Relaxed structures: R-3m RbTmS2(10-14) on P-3m1 ZrSe2(0001)

4 cells of RbTmS2(10-14) on 12 of ZrSe2(0001), with [12-3-1] along [5-4-10]; the film is strained by +4.5% and +1.3% in the plane and −1.0% along its normal. The learned potential PET-MAD placed the film on the substrate, for up to three pairs of terminations. DFT then relaxed up to 6 Å on each side of the interface, with the rest of the substrate held and the rest of the film rigid, and the same atoms of each slab alone.

The interface (28 Rb, 56 S, 96 Se, 28 Tm and 48 Zr atoms), relaxed in r2SCAN+rVV10:
256
Lattice="-1.898 9.862 0 -15.1836 0 0 0 0 56" pbc="T T F"
Se -13.284 1.095 6.552
Se -9.488 1.095 6.552
Se -5.692 1.095 6.552
Se -1.897 1.095 6.552
Se -15.182 4.383 6.552
Se -11.386 4.383 6.552
Se -7.59 4.383 6.552
Se -3.795 4.383 6.552
Se -13.284 7.67 6.552
Se -9.488 7.67 6.552
Se -5.692 7.67 6.552
Se -1.896 7.67 6.552
Zr -13.291 3.279 8.114
Zr -9.495 3.279 8.114
Zr -5.699 3.279 8.114
Zr -1.903 3.279 8.114
Zr -15.189 6.566 8.114
Zr -11.393 6.566 8.114
Zr -7.597 6.566 8.114
Zr -3.801 6.566 8.114
Zr -13.291 9.853 8.114
Zr -9.495 9.853 8.114
Zr -5.699 9.853 8.114
Zr -1.903 9.853 8.114
Se -15.185 2.193 9.672
Se -11.389 2.193 9.672
Se -7.593 2.193 9.672
Se -3.797 2.193 9.672
Se -13.287 5.48 9.672
Se -9.491 5.48 9.672
Se -5.695 5.48 9.672
Se -1.899 5.48 9.672
Se -15.185 8.768 9.672
Se -11.389 8.768 9.672
Se -7.593 8.768 9.672
Se -3.797 8.768 9.672
Se -13.286 1.096 12.691
Se -9.49 1.096 12.691
Se -5.694 1.096 12.691
Se -1.898 1.096 12.691
Se -15.184 4.383 12.691
Se -11.388 4.383 12.691
Se -7.592 4.383 12.691
Se -3.796 4.383 12.691
Se -13.286 7.671 12.691
Se -9.49 7.671 12.691
Se -5.694 7.671 12.691
Se -1.898 7.671 12.691
Zr -11.388 0 14.258
Zr -7.592 0 14.258
Zr -3.796 0 14.258
Zr 0 0 14.258
Zr -13.286 3.287 14.258
Zr -9.49 3.287 14.258
Zr -5.694 3.287 14.258
Zr -1.898 3.287 14.258
Zr -15.184 6.575 14.258
Zr -11.388 6.575 14.258
Zr -7.592 6.575 14.258
Zr -3.796 6.575 14.258
Se -15.184 2.192 15.826
Se -11.388 2.192 15.826
Se -7.592 2.192 15.826
Se -3.796 2.192 15.826
Se -13.286 5.479 15.826
Se -9.49 5.479 15.826
Se -5.694 5.479 15.826
Se -1.898 5.479 15.826
Se -15.184 8.766 15.826
Se -11.388 8.766 15.826
Se -7.592 8.766 15.826
Se -3.796 8.766 15.826
Se -13.286 1.096 18.883
Se -9.49 1.096 18.883
Se -5.694 1.096 18.883
Se -1.898 1.096 18.883
Se -15.184 4.383 18.883
Se -11.388 4.383 18.883
Se -7.592 4.383 18.883
Se -3.796 4.383 18.883
Se -13.286 7.671 18.883
Se -9.49 7.671 18.883
Se -5.694 7.671 18.883
Se -1.898 7.671 18.883
Zr -11.388 0 20.451
Zr -7.592 0 20.451
Zr -3.796 0 20.451
Zr 0 0 20.451
Zr -13.286 3.287 20.451
Zr -9.49 3.287 20.451
Zr -5.694 3.287 20.451
Zr -1.898 3.287 20.451
Zr -15.184 6.575 20.451
Zr -11.388 6.575 20.451
Zr -7.592 6.575 20.451
Zr -3.796 6.575 20.451
Se -15.184 2.192 22.018
Se -11.388 2.192 22.018
Se -7.592 2.192 22.018
Se -3.796 2.192 22.018
Se -13.286 5.479 22.018
Se -9.49 5.479 22.018
Se -5.694 5.479 22.018
Se -1.898 5.479 22.018
Se -15.184 8.766 22.018
Se -11.388 8.766 22.018
Se -7.592 8.766 22.018
Se -3.796 8.766 22.018
Se -13.272 1.128 25.036
Se -9.497 1.09 25.03
Se -11.372 4.394 25.042
Se -7.583 4.391 25.038
Se -13.28 7.662 25.049
Se -9.475 7.669 25.033
Se -5.675 1.093 25.052
Se -1.903 1.121 25.074
Se -15.19 4.389 25.076
Se -3.784 4.365 25.071
Se -5.671 7.682 25.057
Se -1.883 7.666 25.055
Zr -15.152 0.009 26.584
Zr -7.602 0.008 26.616
Zr -3.806 0.011 26.625
Zr -13.267 3.313 26.606
Zr -9.464 3.274 26.595
Zr -5.718 3.274 26.625
Zr -15.172 6.582 26.638
Zr -11.371 6.591 26.609
Zr -7.578 6.585 26.592
Zr -3.781 6.554 26.609
Zr -13.279 9.852 26.596
Zr -1.897 3.298 26.661
Se -3.776 8.776 28.144
Se -15.17 2.197 28.184
Se -11.379 2.185 28.175
Se -7.595 2.192 28.17
Se -3.812 2.189 28.246
Se -13.262 5.491 28.195
Se -9.469 5.482 28.182
Se -5.67 5.474 28.167
Se -1.891 5.487 28.226
Se -15.177 8.779 28.172
Se -11.382 8.775 28.174
Se -7.596 8.76 28.187
Rb -13.696 1.183 31.183
Rb -10.411 3.699 31.215
Rb -7.138 6.176 31.223
S -10.476 0.08 31.335
S -7.15 2.548 31.327
S -3.847 5.004 31.334
S -15.694 7.474 31.341
Rb -3.76 8.555 31.444
S -1.725 2.15 31.715
Tm -4.457 2.408 31.673
S -13.613 4.612 31.724
Tm -1.181 4.878 31.694
S -10.293 7.096 31.717
Tm -13.038 7.34 31.727
S -6.965 9.552 31.73
Tm -9.718 9.803 31.731
S -4.443 2.346 34.272
S -1.131 4.813 34.283
S -12.988 7.273 34.298
S -9.67 9.746 34.299
Rb -10.98 0.937 34.403
Tm -1.687 2.082 34.413
Rb -7.65 3.396 34.402
Tm -13.556 4.531 34.416
Rb -4.343 5.829 34.413
Tm -10.229 7 34.42
Rb -16.186 8.322 34.417
Tm -6.907 9.481 34.421
S -14.15 1.855 34.611
S -10.828 4.324 34.61
S -7.509 6.792 34.611
S -4.187 9.255 34.632
S -1.737 2.119 37.13
S -13.599 4.585 37.13
S -10.278 7.05 37.13
S -6.957 9.516 37.13
Rb -8.222 0.656 37.344
Tm -14.157 1.885 37.344
Rb -4.9 3.122 37.344
Tm -10.836 4.35 37.344
Rb -1.579 5.587 37.344
Tm -7.514 6.816 37.344
Rb -13.441 8.053 37.344
Tm -4.193 9.281 37.344
S -11.39 1.653 37.558
S -8.069 4.118 37.558
S -4.747 6.584 37.558
S -16.609 9.049 37.558
S -14.212 1.867 40.052
S -10.891 4.333 40.052
S -7.569 6.798 40.052
S -4.248 9.264 40.052
Rb -5.513 0.404 40.266
Tm -11.449 1.632 40.265
Rb -2.192 2.87 40.266
Tm -8.127 4.098 40.265
Rb -14.054 5.335 40.266
Tm -4.806 6.563 40.265
Rb -10.733 7.801 40.266
Tm -16.668 9.029 40.265
S -8.681 1.401 40.479
S -5.36 3.866 40.479
S -2.039 6.332 40.479
S -13.901 8.797 40.479
S -11.504 1.615 42.974
S -8.182 4.081 42.974
S -4.861 6.546 42.974
S -16.723 9.012 42.974
Rb -2.805 0.152 43.188
Tm -8.74 1.38 43.187
Rb -14.667 2.617 43.188
Tm -5.419 3.846 43.187
Rb -11.346 5.083 43.188
Tm -2.097 6.311 43.187
Rb -8.024 7.548 43.188
Tm -13.96 8.777 43.187
S -5.973 1.149 43.401
S -2.652 3.614 43.401
S -14.514 6.08 43.401
S -11.192 8.545 43.401
S -8.737 1.401 45.985
S -5.415 3.867 45.985
S -2.094 6.332 45.985
S -13.956 8.798 45.985
Tm -5.998 1.155 46.179
Rb -11.88 2.31 46.181
Tm -2.676 3.62 46.179
Rb -8.558 4.775 46.181
Tm -14.538 6.086 46.179
Rb -5.237 7.241 46.181
Tm -11.217 8.551 46.179
Rb -1.915 9.706 46.181
S -3.21 0.844 46.271
S -15.072 3.31 46.271
S -11.751 5.775 46.271
S -8.429 8.241 46.271
Tm -3.145 0.737 48.901
S -5.924 1.051 48.926
Tm -15.007 3.203 48.901
S -2.602 3.517 48.926
Tm -11.686 5.668 48.901
S -14.464 5.982 48.926
Tm -8.364 8.134 48.901
S -11.143 8.447 48.926
S -0.469 0.592 49.324
S -12.331 3.057 49.324
S -9.01 5.523 49.324
S -5.689 7.988 49.324
Rb -9.109 2.02 49.359
Rb -5.788 4.486 49.359
Rb -2.466 6.951 49.359
Rb -14.328 9.416 49.359

The strained slab of R-3m RbTmS2(10-14) alone (28 Rb, 56 S and 28 Tm atoms), relaxed in r2SCAN+rVV10:
112
Lattice="-1.898 9.862 0 -15.1836 0 0 0 0 32" pbc="T T F"
S -10.467 0.079 7.042
Rb -13.718 1.181 6.965
S -7.145 2.544 7.042
Rb -10.396 3.647 6.968
S -3.824 5.01 7.042
Rb -7.075 6.112 6.965
S -15.686 7.475 7.042
Rb -3.753 8.578 6.967
S -1.735 2.151 7.439
S -13.597 4.617 7.44
S -10.275 7.083 7.44
S -6.954 9.548 7.439
Tm -4.494 2.43 7.474
Tm -1.173 4.896 7.474
Tm -13.035 7.362 7.474
Tm -9.713 9.827 7.474
S -4.427 2.326 10.041
S -1.106 4.792 10.041
S -12.968 7.257 10.041
S -9.646 9.723 10.041
Rb -10.96 0.903 10.134
Tm -1.664 2.048 10.144
Rb -7.638 3.369 10.135
Tm -13.526 4.514 10.144
Rb -4.319 5.828 10.136
Tm -10.205 6.98 10.144
Rb -16.18 8.298 10.135
Tm -6.883 9.445 10.144
S -14.128 1.834 10.339
S -10.807 4.3 10.339
S -7.486 6.765 10.339
S -4.164 9.23 10.339
S -1.703 2.08 12.866
S -13.565 4.545 12.866
S -10.244 7.011 12.866
S -6.922 9.476 12.866
Rb -8.188 0.617 13.08
Tm -14.123 1.845 13.079
Rb -4.866 3.082 13.08
Tm -10.801 4.31 13.079
Rb -1.545 5.548 13.08
Tm -7.48 6.776 13.079
Rb -13.407 8.013 13.08
Tm -4.159 9.242 13.079
S -11.356 1.613 13.293
S -8.034 4.079 13.293
S -4.713 6.544 13.293
S -16.575 9.01 13.293
S -14.178 1.828 15.788
S -10.857 4.293 15.788
S -7.535 6.759 15.788
S -4.214 9.224 15.788
Rb -5.479 0.364 16.002
Tm -11.414 1.593 16.001
Rb -2.158 2.83 16.002
Tm -8.093 4.058 16.001
Rb -14.02 5.295 16.002
Tm -4.771 6.524 16.001
Rb -10.698 7.761 16.002
Tm -16.634 8.989 16.001
S -8.647 1.361 16.215
S -5.326 3.827 16.215
S -2.004 6.292 16.215
S -13.866 8.758 16.215
S -11.47 1.575 18.71
S -8.148 4.041 18.71
S -4.827 6.506 18.71
S -16.689 8.972 18.71
Rb -2.771 0.112 18.923
Tm -8.706 1.341 18.923
Rb -14.633 2.578 18.923
Tm -5.384 3.806 18.923
Rb -11.311 5.043 18.923
Tm -2.063 6.272 18.923
Rb -7.99 7.509 18.923
Tm -13.925 8.737 18.923
S -5.939 1.109 19.137
S -2.617 3.575 19.137
S -14.479 6.04 19.137
S -11.158 8.506 19.137
S -8.702 1.362 21.721
S -5.381 3.827 21.721
S -2.06 6.293 21.721
S -13.922 8.758 21.721
Tm -5.963 1.115 21.915
Rb -11.845 2.27 21.916
Tm -2.642 3.58 21.915
Rb -8.524 4.736 21.916
Tm -14.504 6.046 21.915
Rb -5.202 7.201 21.916
Tm -11.183 8.511 21.915
Rb -1.881 9.667 21.916
S -3.176 0.804 22.007
S -15.038 3.27 22.007
S -11.716 5.736 22.007
S -8.395 8.201 22.007
Tm -3.111 0.698 24.636
Tm -14.973 3.163 24.636
Tm -11.651 5.629 24.636
Tm -8.33 8.094 24.636
S -5.889 1.011 24.662
S -2.568 3.477 24.662
S -14.43 5.942 24.662
S -11.109 8.408 24.662
S -0.435 0.552 25.06
Rb -9.075 1.98 25.095
S -12.297 3.018 25.06
Rb -5.753 4.446 25.095
S -8.976 5.483 25.06
Rb -2.432 6.911 25.095
S -5.654 7.949 25.06
Rb -14.294 9.377 25.095
